Relaxed structures from a DFT study of an O vacancy in a stack of amorphous HfO2 between TiN(001) electrodes with 5.2 more O per nm²

They can include metastable forms and reference structures, such as a clean host or a free molecule. Learned potentials proposed many of the starting structures, and made any amorphous part.

A periodic cell (Hf53N65O117Ti65), relaxed in r2SCAN:
300
Lattice="10.79 0 0 0 10.79 0 0.7237 -0.3621 28.615" pbc="T T T"
Ti 10.043 3.116 0.042
N 2.043 10.211 0.01
Ti 4.313 10.674 0.039
N 3.837 1.917 0.108
N 9.621 5.199 0.053
N 7.151 6.873 0.113
Ti 2.419 8.176 0.106
N 8.79 9.354 0.099
N 6.29 0.281 0.181
N 10.376 1.069 0.189
N 7.915 2.726 0.211
N 1.322 3.53 0.175
Ti 3.413 3.926 0.239
N 5.474 4.37 0.159
N 0.461 7.687 0.163
N 4.711 8.573 0.155
Ti 6.342 0.284 2.229
N 8.37 0.646 2.215
Ti 10.4 1.018 2.223
N 1.725 1.474 2.178
Ti 3.861 1.871 2.239
Ti 7.93 2.705 2.234
N 10.023 3.134 2.188
N 3.398 3.973 2.185
Ti 5.519 4.357 2.245
N 7.558 4.8 2.185
Ti 9.609 5.233 2.246
N 0.9 5.626 2.184
Ti 2.964 6.08 2.212
N 5.061 6.47 2.172
Ti 7.162 6.88 2.234
N 9.196 7.292 2.194
Ti 0.429 7.733 2.211
N 2.549 8.143 2.166
Ti 4.677 8.569 2.2
N 6.736 8.963 2.18
Ti 8.818 9.373 2.218
Ti 2.072 10.198 2.197
N 4.222 10.615 2.169
N 5.889 2.31 2.257
Ti 1.295 3.523 2.254
N 10.846 9.784 2.255
Ti 1.731 1.477 4.316
N 3.814 1.894 4.346
Ti 10.035 3.127 4.313
N 1.32 3.555 4.349
Ti 3.401 3.96 4.266
N 5.476 4.38 4.338
Ti 7.557 4.799 4.33
N 9.624 5.219 4.332
Ti 0.901 5.631 4.32
N 2.981 6.049 4.312
Ti 5.057 6.465 4.339
N 7.139 6.881 4.317
N 0.487 7.713 4.333
Ti 2.569 8.135 4.292
N 4.643 8.546 4.313
Ti 6.719 8.964 4.332
N 8.789 9.375 4.339
N 2.148 10.204 4.321
Ti 4.224 10.623 4.292
N 6.304 0.24 4.357
Ti 8.375 0.651 4.374
N 10.445 1.067 4.351
Ti 5.893 2.305 4.374
N 7.961 2.724 4.356
Ti 9.209 7.309 4.364
Ti 10.851 9.799 4.386
Ti 1.331 3.549 6.44
N 3.405 3.963 6.447
Ti 5.486 4.34 6.431
Ti 9.64 5.193 6.436
Ti 2.968 6.014 6.414
N 5.063 6.457 6.439
Ti 7.156 6.888 6.41
Ti 0.499 7.722 6.448
Ti 4.646 8.577 6.416
Ti 2.186 10.237 6.448
N 4.233 10.621 6.444
Ti 6.278 0.246 6.486
N 8.379 0.657 6.512
Ti 10.467 1.094 6.467
N 1.744 1.492 6.487
Ti 3.81 1.889 6.473
N 5.893 2.299 6.51
Ti 7.982 2.708 6.469
N 10.05 3.144 6.47
N 7.558 4.799 6.478
N 0.909 5.634 6.471
N 9.217 7.308 6.499
N 2.573 8.13 6.462
N 6.71 8.961 6.498
Ti 8.762 9.402 6.461
N 10.875 9.798 6.513
N 2.971 6.013 8.444
N 10.502 1.095 8.535
N 3.799 1.908 8.514
N 7.965 2.735 8.525
N 5.522 4.348 8.533
N 9.616 5.229 8.486
Ti 5.084 6.41 8.505
N 7.147 6.877 8.466
N 4.624 8.542 8.528
N 2.19 10.221 8.504
N 6.296 0.227 8.591
N 1.355 3.562 8.563
Ti 9.172 7.35 8.648
N 0.524 7.75 8.561
Ti 2.628 8.132 8.619
N 8.767 9.378 8.567
Ti 7.613 4.819 8.69
Ti 0.929 5.62 8.717
Ti 10.915 9.83 8.664
Ti 8.396 0.646 8.832
Ti 1.743 1.516 8.845
Ti 5.916 2.305 8.819
Ti 6.636 8.914 8.794
Ti 10.043 3.146 8.901
Ti 3.388 3.963 8.879
Ti 4.212 -0.103 9.022
O 5.003 6.138 10.36
O 0.661 5.791 10.508
O 2.655 7.975 10.509
O 0.283 9.796 10.547
O 8.634 0.81 10.568
O 5.685 2.423 10.623
O 9.951 3.412 10.613
O 7.625 4.911 10.593
O 9.326 7.369 10.584
O 6.377 8.519 10.629
O 4.146 0.192 10.732
O 1.862 1.467 10.737
O 3.665 3.833 10.66
Hf 5.753 4.436 11.292
Hf 0.659 7.841 11.278
Hf 9.64 5.243 11.605
Hf 4.396 7.618 11.588
Hf 3.769 2 11.949
Hf 7.956 8.423 11.935
Hf 1.012 0.183 12.105
O 7.355 10.38 12.411
Hf 8.466 1.306 12.49
O 7.329 2.872 12.585
O 5.53 6.104 12.723
O 10.915 6.589 12.737
O 9.736 8.948 12.719
O 1.613 9.103 12.689
O 8.332 6.489 12.843
O 3.021 6.795 12.869
O 10.479 1.38 13.019
O 2.426 3.422 13.044
O 4.877 3.639 13.02
O 4.566 8.989 13.028
O 2.576 0.809 13.207
O 10.05 4.184 13.201
O 5.011 1.14 13.6
O 7.056 8.294 13.79
Hf 3.417 5.12 13.903
Hf 6.13 10.12 14.047
Hf 0.7 3.237 14.107
Hf 9.781 7.494 14.16
Hf 2.85 8.602 14.269
Hf 6.32 2.777 14.406
Hf 6.692 6.297 14.417
O 7.576 1.065 14.504
O 7.44 4.456 14.71
O 1.659 4.899 14.987
O 0.833 7.788 15.054
Hf 3.359 0.929 15.219
O 4.957 5.209 15.235
O 4.417 9.869 15.285
O 1.918 10.076 15.362
O 3.244 6.987 15.49
O 1.758 2.092 15.611
O 8.603 6.467 15.559
O 9.323 8.907 15.595
O 10.194 3.217 15.814
O 4.808 2.371 15.892
O 10.195 0.578 15.975
O 6.871 9.948 16.045
O 6.234 7.314 16.194
Hf 8.775 4.491 16.344
Hf 11.074 9.492 16.438
O 7.43 2.711 16.46
Hf 1.435 6.392 16.509
Hf 8.253 0.73 16.557
Hf 7.913 8.25 17.043
O 10.558 5.425 17.119
Hf 4.624 6.389 17.066
Hf 0.44 1.947 17.161
O 3.553 0.439 17.276
Hf 5.085 9.819 17.328
O 0.56 7.861 17.647
Hf 5.715 2.759 17.691
O 4.027 8.238 17.669
O 6.525 0.812 17.918
O 5.822 4.762 17.851
O 2.8 5.756 17.894
O 9.023 9.888 17.891
O 0.861 0.007 18.039
O 9.412 1.717 18.152
O 8.467 4.386 18.337
O 8.273 6.771 18.306
O 6.515 8.879 18.504
O 1.833 2.258 18.651
Hf 10.084 6.035 19.02
Hf 2.782 0.523 19.176
O 4.569 2.025 19.264
O 10.754 3.992 19.439
O 5.034 6.514 19.355
O 4.608 10.256 19.474
Hf 10.114 10.527 19.531
Hf 6.991 5.549 19.552
O 6.844 2.914 19.666
Hf 8.956 2.931 19.833
Hf 6.38 0.657 19.969
Hf 3.035 6.075 19.989
O 1.052 6.456 20.033
O 9.858 8.165 20.002
O 3.098 4.095 20.297
Hf 5.31 8.405 20.286
O 1.484 10.073 20.345
O 8.387 0.792 20.358
O 10.658 1.56 20.495
Hf 1.331 3.018 20.557
O 8.857 5.231 20.632
O 7.243 7.342 20.603
O 3.129 7.968 20.696
Hf 4.73 3.112 21.049
O 2.764 1.502 21.133
Hf 0.927 8.25 21.067
O 6.573 9.774 21.226
O 5.918 4.773 21.297
O 10.037 9.899 21.563
O 5.714 1.463 21.715
Hf 8.612 8.277 21.778
O 9.01 2.996 21.948
O 5.317 7.38 22.131
O 0.781 4.21 22.151
O 2.887 5.983 22.194
O 4.103 9.728 22.217
Hf 9.523 1.013 22.373
O 10.328 7.251 22.38
Hf 9.658 4.966 22.641
Hf 2.468 0.112 22.729
O 3.849 3.508 22.883
O 0.637 1.214 23.021
O 8.028 6.389 23.048
O 1.636 8.704 22.996
Hf 5.824 -0.164 23.069
Hf 6.186 5.768 23.076
Hf 3.591 7.76 23.082
O 8.092 10.432 23.051
Hf 2.188 4.7 23.628
O 4.021 0.96 23.813
O 6.402 3.956 24.103
O 10.975 5.702 24.232
O 6.557 1.343 24.331
O 9.183 4.026 24.391
O 9.316 1.32 24.534
Hf 4.84 2.671 24.546
O 4.962 6.665 24.509
O 9.591 8.844 24.533
O 6.53 9.251 24.457
O 1.785 -0.102 24.646
O 2.438 6.613 24.629
Hf 11.182 7.731 24.585
O 3.96 9.052 24.68
O 1.096 3.307 24.76
Hf 11.35 1.447 25.198
Hf 7.799 2.763 25.232
Hf 8.302 10.203 25.151
O 3.633 4.131 25.304
Hf 10.455 4.615 25.973
Hf 5.553 8.317 25.96
Hf 3.608 5.9 26.199
Hf 2.893 9.893 26.16
O 1.105 8.821 26.313
O 5.873 2.67 26.434
O 10.099 6.661 26.527
O 10.021 -0.179 26.669
O 2.213 1.046 26.737
O 7.861 1.121 26.689
O 8.393 4.172 26.73
O 7.462 8.835 26.714
O 10.606 2.678 26.787
O 1.633 5.232 26.757
O 5.641 6.298 26.786
O 3.537 7.89 26.821
O 4.909 10.161 26.773
Ti 6.52 1.991 28.05
Ti 11.193 9.59 27.967
Ti 8.955 0.474 28.217
Ti 9.954 6.856 28.336
Ti 2.416 1.133 28.578
Ti 8.236 4.402 28.559
Ti 1.622 5.215 28.602
N 3.687 5.66 28.608
Ti 5.844 6.115 28.595
Ti 7.489 8.594 28.565

A periodic cell (Hf53N65O117Ti65), relaxed in r2SCAN:
300
Lattice="10.79 0 0 0 10.79 0 0.7237 -0.3621 28.615" pbc="T T T"
N 9.707 5.204 0.023
N 3.041 6.091 0.045
Ti 6.856 8.969 0.008
Ti 4.397 10.679 0.033
N 3.938 1.918 0.08
Ti 10.126 3.122 0.052
N 5.574 4.362 0.106
N 7.236 6.87 0.107
N 0.545 7.741 0.133
Ti 2.554 8.194 0.061
N 4.794 8.572 0.148
N 8.886 9.338 0.138
N 6.389 0.276 0.182
N 10.496 1.067 0.196
N 8.014 2.72 0.199
N 1.396 3.548 0.162
N 3.481 3.981 2.138
N 2.634 8.144 2.141
Ti 6.416 0.287 2.227
N 8.452 0.65 2.189
Ti 10.483 1.03 2.223
N 1.813 1.486 2.156
Ti 3.94 1.915 2.207
N 5.968 2.316 2.218
Ti 8 2.72 2.215
N 10.108 3.142 2.173
Ti 1.414 3.546 2.222
Ti 5.565 4.356 2.201
N 7.632 4.799 2.165
Ti 9.695 5.232 2.221
N 0.979 5.639 2.155
Ti 3.05 6.056 2.19
N 5.142 6.468 2.155
Ti 7.238 6.863 2.217
N 9.281 7.289 2.167
Ti 0.526 7.745 2.19
Ti 4.745 8.559 2.194
N 6.813 8.962 2.17
Ti 8.901 9.368 2.215
N 0.143 9.791 2.221
Ti 2.165 10.213 2.192
N 4.301 10.626 2.155
N 6.375 0.241 4.343
N 10.519 1.068 4.337
Ti 1.808 1.482 4.288
N 3.886 1.899 4.319
Ti 5.962 2.306 4.349
N 8.032 2.723 4.337
Ti 10.106 3.134 4.294
N 1.395 3.558 4.326
Ti 3.473 3.966 4.28
N 5.545 4.379 4.309
Ti 7.624 4.793 4.317
N 9.694 5.218 4.311
Ti 0.974 5.631 4.294
N 3.052 6.046 4.289
Ti 5.128 6.459 4.317
N 7.208 6.876 4.301
Ti 9.28 7.297 4.339
N 0.559 7.713 4.314
Ti 2.641 8.135 4.285
N 4.713 8.545 4.302
Ti 6.786 8.961 4.309
N 8.862 9.373 4.329
N 2.22 10.206 4.304
Ti 4.295 10.624 4.274
Ti 8.447 0.655 4.354
Ti 0.136 9.796 4.368
Ti 10.527 1.09 6.443
Ti 1.397 3.545 6.421
N 3.467 3.957 6.446
Ti 5.544 4.332 6.412
Ti 9.702 5.187 6.419
Ti 3.027 6.011 6.391
N 5.123 6.45 6.424
Ti 7.215 6.882 6.393
Ti 0.554 7.716 6.428
N 2.632 8.126 6.446
Ti 4.707 8.576 6.398
Ti 8.823 9.397 6.443
Ti 2.246 10.231 6.425
N 4.294 10.617 6.425
Ti 6.343 0.241 6.463
N 8.441 0.652 6.493
N 1.806 1.489 6.468
Ti 3.873 1.886 6.451
N 5.955 2.295 6.49
Ti 8.041 2.701 6.451
N 10.11 3.14 6.451
N 7.618 4.792 6.462
N 0.97 5.628 6.452
N 9.275 7.302 6.477
N 6.769 8.954 6.479
N 10.936 9.793 6.493
N 3.022 6.007 8.43
N 7.198 6.866 8.448
N 10.552 1.085 8.523
N 3.854 1.894 8.495
N 8.019 2.722 8.51
N 1.408 3.553 8.54
N 5.574 4.341 8.518
N 9.665 5.224 8.468
Ti 5.135 6.408 8.494
N 0.569 7.735 8.541
N 4.671 8.534 8.498
N 8.818 9.368 8.544
N 2.239 10.216 8.488
N 6.349 0.218 8.574
Ti 9.218 7.339 8.629
Ti 2.677 8.12 8.592
Ti 10.964 9.822 8.638
Ti 7.655 4.802 8.671
Ti 0.981 5.615 8.707
Ti 8.45 0.637 8.827
Ti 1.794 1.503 8.825
Ti 5.967 2.286 8.804
Ti 3.437 3.954 8.839
Ti 6.682 8.908 8.776
Ti 10.098 3.138 8.875
Ti 4.258 -0.114 9.002
O 5.039 6.136 10.347
O 0.698 5.777 10.494
O 2.676 7.963 10.495
O 0.298 9.767 10.529
O 8.665 0.764 10.575
O 5.724 2.407 10.604
O 10.008 3.408 10.584
O 3.697 3.816 10.636
O 7.643 4.875 10.583
O 9.341 7.352 10.569
O 6.384 8.502 10.598
O 4.181 0.176 10.716
O 1.893 1.445 10.725
Hf 5.752 4.413 11.262
Hf 0.674 7.816 11.252
Hf 9.646 5.224 11.572
Hf 4.375 7.578 11.598
Hf 3.775 1.958 11.927
Hf 7.931 8.377 11.924
Hf 1.013 0.161 12.078
O 7.291 10.319 12.403
Hf 8.457 1.195 12.509
O 7.346 2.765 12.606
O 5.477 6.049 12.724
O 10.888 6.579 12.711
O 9.677 8.936 12.738
O 1.581 9.077 12.68
O 8.299 6.448 12.821
O 2.983 6.76 12.863
O 10.483 1.352 13.006
O 2.411 3.371 13.012
O 4.878 3.584 12.996
O 4.524 8.95 13.035
O 2.571 0.764 13.196
O 10.036 4.179 13.184
O 4.987 1.084 13.6
O 7.008 8.234 13.786
Hf 3.395 5.06 13.856
Hf 0.668 3.187 14.066
Hf 9.726 7.442 14.14
Hf 6.087 10.055 14.058
Hf 2.798 8.572 14.274
Hf 6.292 2.681 14.388
Hf 6.638 6.249 14.422
O 7.532 0.962 14.518
O 7.362 4.399 14.679
O 1.642 4.854 14.955
O 0.776 7.743 15.038
Hf 3.304 0.881 15.217
O 4.884 5.203 15.228
O 4.368 9.827 15.304
O 1.855 10.031 15.37
O 3.181 6.996 15.525
O 1.701 2.043 15.586
O 8.554 6.39 15.551
O 9.241 8.829 15.587
O 10.124 3.126 15.74
O 10.103 0.5 15.944
O 4.74 2.325 15.886
O 6.804 9.885 16.081
O 6.194 7.258 16.215
Hf 8.714 4.397 16.283
O 7.346 2.644 16.434
Hf 10.986 9.424 16.428
Hf 1.372 6.328 16.472
Hf 8.177 0.664 16.578
Hf 11.142 1.868 17.115
O 10.514 5.297 17.078
Hf 4.553 6.356 17.061
Hf 7.871 8.175 17.06
O 3.49 0.39 17.295
Hf 5.042 9.802 17.358
O 11.188 7.748 17.616
Hf 5.63 2.704 17.684
O 4.001 8.209 17.727
O 5.731 4.714 17.837
O 2.728 5.733 17.881
O 8.953 9.839 17.865
O 0.748 -0.064 18.001
O 6.45 0.78 17.978
O 9.34 1.683 18.131
O 8.387 4.316 18.272
O 8.235 6.712 18.353
O 6.484 8.842 18.546
O 1.727 2.161 18.613
Hf 10.021 5.889 18.951
Hf 2.587 0.369 19.141
O 4.55 2.007 19.289
O 10.668 3.913 19.384
O 4.953 6.456 19.371
O 4.532 10.198 19.52
Hf 6.89 5.401 19.557
Hf 9.93 10.46 19.577
O 6.75 3.017 19.731
Hf 8.839 2.876 19.824
Hf 2.968 6.079 19.986
O 0.966 6.45 19.968
Hf 6.234 0.626 20.07
O 9.722 8.423 20.095
O 8.227 0.808 20.282
O 2.988 4.086 20.263
Hf 5.306 8.333 20.252
O 1.13 9.977 20.284
O 10.552 1.523 20.547
Hf 1.253 2.99 20.511
O 8.735 5.088 20.577
O 7.14 7.245 20.593
O 3.039 8.009 20.727
O 2.641 1.432 20.901
Hf 4.578 3.055 21.071
Hf 0.841 8.172 21.093
O 5.686 4.736 21.375
O 6.497 9.747 21.415
O 5.481 1.379 21.81
Hf 8.474 8.132 21.788
O 9.432 10.027 21.938
O 8.897 2.972 21.967
O 0.662 4.25 22.062
O 2.928 5.976 22.132
O 10.084 6.997 22.101
O 5.211 7.429 22.151
O 3.816 9.987 22.359
Hf 9.677 1.152 22.455
Hf 9.535 4.962 22.618
O 3.402 2.951 22.82
Hf 2.82 0.873 22.871
O 0.805 1.465 22.989
O 1.404 8.394 23.027
O 7.838 6.22 23.073
Hf 3.466 7.897 23.069
Hf 5.955 5.7 23.165
Hf 5.695 10.492 23.276
Hf 2.042 4.822 23.517
O 7.326 0.856 24.011
O 6.425 3.747 24.126
O 10.973 5.728 24.207
O 4.412 1.057 24.301
O 6.852 9.151 24.337
O 9.322 3.899 24.389
O 3.963 4.724 24.396
O 1.985 -0.016 24.54
O 9.67 8.848 24.455
O 9.625 1.163 24.58
O 2.454 6.746 24.629
O 5.051 6.873 24.559
O 4.283 9.198 24.59
O 1.337 3.365 24.838
Hf 11.249 7.732 24.827
Hf 4.755 2.945 24.957
Hf 7.93 2.587 25.153
Hf 0.76 1.5 25.254
Hf 8.458 10.164 25.299
Hf 5.722 8.296 25.936
Hf 10.523 4.618 25.987
Hf 3.723 5.869 26.117
Hf 3.075 9.967 26.09
O 6.19 2.408 26.315
O 1.294 8.896 26.328
O 10.194 6.696 26.53
O 2.329 1.037 26.726
O 8.089 1.041 26.706
O 4.078 3.823 26.702
O 8.494 4.144 26.683
O 1.729 5.286 26.717
O 7.59 8.846 26.73
O 10.155 -0.307 26.752
O 10.717 2.678 26.78
O 5.759 6.295 26.768
O 3.681 7.894 26.756
O 5.06 10.155 26.765
Ti 6.731 1.901 28.091
Ti 11.393 9.529 28.072
Ti 9.145 0.393 28.278
Ti 10.029 6.883 28.387
Ti 8.314 4.391 28.495
Ti 2.506 1.142 28.61
Ti 4.226 3.573 28.566
Ti 1.717 5.248 28.578
Ti 5.924 6.129 28.585
N 2.883 9.859 28.609

A periodic cell (Hf53N65O117Ti65), relaxed in HSE06:
300
Lattice="10.79 0 0 0 10.79 0 0.7237 -0.3621 28.615" pbc="T T T"
Ti 1.792 1.538 0.017
Ti 3.491 3.948 0.024
N 2.164 10.209 0.027
Ti 4.395 10.652 0.04
N 3.934 1.917 0.125
Ti 10.149 3.119 0.093
N 9.711 5.205 0.084
N 3.031 6.105 0.088
N 7.245 6.878 0.11
Ti 2.522 8.162 0.065
N 8.902 9.377 0.098
N 6.388 0.275 0.192
N 10.495 1.076 0.219
N 8.012 2.719 0.228
N 1.409 3.548 0.186
N 5.586 4.396 0.166
N 0.574 7.715 0.172
N 4.798 8.587 0.161
N 3.486 3.989 2.148
N 2.637 8.158 2.133
Ti 6.447 0.318 2.237
N 8.457 0.656 2.192
Ti 10.453 1.025 2.239
N 1.816 1.485 2.167
Ti 3.989 1.892 2.22
N 5.974 2.318 2.178
Ti 7.969 2.731 2.23
N 10.117 3.15 2.189
Ti 5.563 4.339 2.208
N 7.64 4.812 2.171
Ti 9.72 5.254 2.24
N 0.99 5.637 2.161
Ti 3.029 6.104 2.213
N 5.147 6.492 2.162
Ti 7.251 6.865 2.235
N 9.28 7.296 2.152
Ti 0.527 7.749 2.204
Ti 4.748 8.602 2.207
N 6.82 8.972 2.165
Ti 8.923 9.37 2.221
N 0.137 9.802 2.204
Ti 2.134 10.189 2.205
N 4.307 10.63 2.151
Ti 1.448 3.556 2.26
N 6.377 0.246 4.325
Ti 8.467 0.644 4.343
N 10.524 1.072 4.326
Ti 1.792 1.522 4.29
N 3.889 1.911 4.308
Ti 5.969 2.321 4.338
N 8.043 2.729 4.327
Ti 10.136 3.107 4.298
N 1.397 3.571 4.325
Ti 3.458 3.982 4.273
N 5.558 4.394 4.304
Ti 7.645 4.836 4.308
N 9.693 5.226 4.308
Ti 0.957 5.597 4.283
N 3.061 6.049 4.285
Ti 5.176 6.49 4.306
N 7.217 6.89 4.285
Ti 9.24 7.33 4.331
N 0.56 7.722 4.312
Ti 2.683 8.13 4.279
N 4.716 8.554 4.29
Ti 6.762 8.941 4.309
N 8.863 9.388 4.31
N 2.23 10.215 4.287
Ti 4.29 10.621 4.266
Ti 0.153 9.847 4.354
Ti 7.23 6.868 6.344
Ti 6.373 0.291 6.433
Ti 10.497 1.095 6.409
N 1.812 1.499 6.45
Ti 3.92 1.875 6.413
Ti 8.008 2.719 6.425
N 10.119 3.151 6.43
Ti 1.433 3.565 6.382
N 3.473 3.967 6.436
Ti 5.533 4.3 6.38
N 7.624 4.804 6.443
Ti 9.734 5.211 6.392
N 0.977 5.635 6.437
Ti 3.003 6.051 6.361
N 5.131 6.464 6.402
Ti 0.571 7.725 6.408
N 2.642 8.143 6.433
Ti 4.689 8.627 6.356
Ti 8.859 9.4 6.406
Ti 2.221 10.221 6.385
N 4.299 10.625 6.41
N 8.448 0.662 6.475
N 5.96 2.304 6.482
N 9.276 7.314 6.46
N 6.776 8.963 6.452
N 10.939 9.81 6.477
N 9.673 5.24 8.422
N 3.018 6.028 8.386
Ti 5.171 6.434 8.446
N 7.209 6.873 8.416
N 2.241 10.219 8.449
N 6.359 0.246 8.525
N 10.547 1.089 8.488
N 3.877 1.909 8.452
N 8.017 2.731 8.465
N 1.416 3.579 8.503
N 5.588 4.351 8.485
N 0.576 7.754 8.493
N 4.669 8.548 8.458
N 8.828 9.381 8.497
Ti 7.668 4.832 8.622
Ti 9.191 7.369 8.587
Ti 2.71 8.113 8.561
Ti 11.004 9.867 8.606
Ti 0.98 5.603 8.67
Ti 6.679 8.898 8.719
Ti 8.458 0.628 8.79
Ti 1.805 1.535 8.763
Ti 5.979 2.302 8.766
Ti 10.115 3.135 8.812
Ti 3.438 3.96 8.776
Ti 4.257 -0.094 8.933
O 5.031 6.165 10.296
O 0.699 5.796 10.44
O 8.648 0.754 10.527
O 10.027 3.424 10.508
O 7.643 4.88 10.529
O 9.331 7.355 10.519
O 2.68 7.963 10.454
O 6.39 8.503 10.545
O 0.303 9.786 10.485
O 4.203 0.187 10.638
O 5.748 2.428 10.557
O 3.709 3.828 10.575
O 1.932 1.467 10.663
Hf 5.741 4.442 11.181
Hf 0.66 7.832 11.199
Hf 9.661 5.215 11.523
Hf 4.375 7.591 11.562
Hf 3.804 1.967 11.849
Hf 7.916 8.34 11.885
Hf 1.072 0.181 12.019
O 7.303 10.277 12.382
Hf 8.497 1.125 12.478
O 7.421 2.701 12.612
O 10.883 6.583 12.65
O 1.59 9.087 12.621
O 5.469 6.034 12.685
O 9.657 8.905 12.699
O 8.301 6.42 12.792
O 4.923 3.568 12.94
O 3.008 6.778 12.861
O 10.518 1.322 12.953
O 2.441 3.383 12.967
O 4.533 8.957 13.003
O 2.619 0.792 13.138
O 10.085 4.172 13.131
O 5.018 1.067 13.587
Hf 3.438 5.044 13.785
O 7.001 8.198 13.762
Hf 0.718 3.224 14.043
Hf 6.109 10.031 14.043
Hf 9.722 7.423 14.094
Hf 2.813 8.572 14.228
Hf 6.333 2.632 14.339
Hf 6.627 6.234 14.413
O 7.545 0.904 14.508
O 7.337 4.382 14.697
O 1.696 4.881 14.913
O 0.781 7.753 14.96
Hf 3.356 0.88 15.177
O 4.853 5.262 15.209
O 4.405 9.822 15.293
O 1.884 10.062 15.276
O 8.558 6.368 15.541
O 1.746 2.055 15.559
O 3.182 7.098 15.587
O 9.246 8.802 15.556
O 10.173 3.162 15.73
O 10.096 0.534 15.913
O 4.803 2.321 15.87
O 6.835 9.849 16.081
O 6.221 7.226 16.232
Hf 8.723 4.386 16.268
Hf 11.014 9.445 16.315
O 7.409 2.608 16.424
Hf 1.384 6.385 16.449
Hf 8.187 0.628 16.561
Hf 11.186 1.887 17.07
O 10.531 5.324 17.08
Hf 4.547 6.377 17.08
Hf 7.901 8.139 17.066
O 3.535 0.392 17.252
Hf 5.092 9.808 17.355
O 0.508 7.861 17.535
Hf 5.69 2.706 17.678
O 4.065 8.218 17.808
O 8.99 9.805 17.834
O 0.808 -0.044 17.872
O 5.76 4.722 17.857
O 2.708 5.788 17.879
O 6.48 0.753 17.989
O 9.386 1.617 18.179
O 8.417 4.292 18.268
O 8.322 6.727 18.433
O 6.515 8.806 18.539
O 1.684 2.132 18.647
Hf 10.019 5.715 18.975
Hf 2.603 0.346 19.078
O 4.542 2.034 19.25
Hf 10.019 -0.198 19.411
O 10.677 3.844 19.444
O 4.919 6.427 19.416
O 4.569 10.224 19.502
Hf 6.885 5.445 19.594
O 6.79 2.896 19.684
Hf 8.844 2.851 19.875
Hf 2.899 6.123 19.988
O 0.862 6.543 19.957
Hf 6.247 0.652 20.095
O 2.933 4.113 20.137
Hf 5.283 8.331 20.234
O 1.126 9.947 20.153
O 8.283 0.757 20.441
O 10.542 1.502 20.597
Hf 1.304 2.941 20.62
O 8.67 5.005 20.596
O 7.117 7.267 20.644
O 9.601 9.014 20.629
O 3.014 8.022 20.764
O 2.632 1.328 20.86
Hf 4.465 3.049 21.019
Hf 0.7 8.214 21.132
O 5.655 4.663 21.373
O 6.392 9.761 21.438
O 5.415 1.414 21.798
O 8.817 2.958 22.028
O 9.907 7.022 22.035
O 11.334 4.263 22.052
O 2.864 5.95 22.123
Hf 8.249 8.195 22.069
O 5.16 7.405 22.163
Hf 9.53 1.123 22.434
O 3.723 10.005 22.41
O 2.972 3.018 22.524
Hf 9.465 4.981 22.656
Hf 2.68 0.862 22.887
O 8.74 10.125 22.896
O 0.674 1.317 23.006
Hf 3.404 7.883 23.048
O 1.317 8.369 23.034
O 7.732 6.234 23.119
Hf 5.864 5.646 23.182
Hf 5.599 -0.248 23.299
Hf 1.982 4.742 23.494
O 4.235 1.203 24.236
O 6.391 3.78 24.234
O 10.935 5.718 24.203
O 6.996 0.95 24.253
O 6.766 9.095 24.276
O 9.237 3.959 24.43
O 3.906 4.57 24.39
O 1.918 -0.042 24.603
O 9.475 1.261 24.575
O 2.441 6.698 24.619
O 4.983 6.819 24.578
O 4.236 9.206 24.611
O 9.613 8.619 24.669
O 1.208 3.306 24.827
Hf 11.254 7.663 24.93
Hf 4.813 2.905 25.137
Hf 8.421 10.154 25.096
Hf 7.904 2.61 25.244
Hf 0.641 1.414 25.324
Hf 5.682 8.288 25.933
Hf 10.507 4.582 25.993
Hf 3.701 5.841 26.107
Hf 3.034 9.949 26.136
O 1.281 8.875 26.41
O 6.214 2.454 26.489
O 10.223 6.636 26.599
O 10.257 -0.168 26.692
O 8.094 1.023 26.744
O 1.725 5.259 26.742
O 7.541 8.867 26.701
O 2.321 1.028 26.771
O 10.71 2.679 26.838
O 4.074 3.852 26.775
O 8.507 4.147 26.751
O 5.731 6.306 26.796
O 3.655 7.868 26.777
O 5.023 10.15 26.782
Ti 11.385 9.586 28.098
Ti 9.16 0.405 28.229
Ti 6.777 1.874 28.209
Ti 10.017 6.877 28.424
Ti 8.325 4.413 28.544
Ti 1.712 5.212 28.598
Ti 5.952 6.167 28.602
Ti 7.58 8.635 28.562
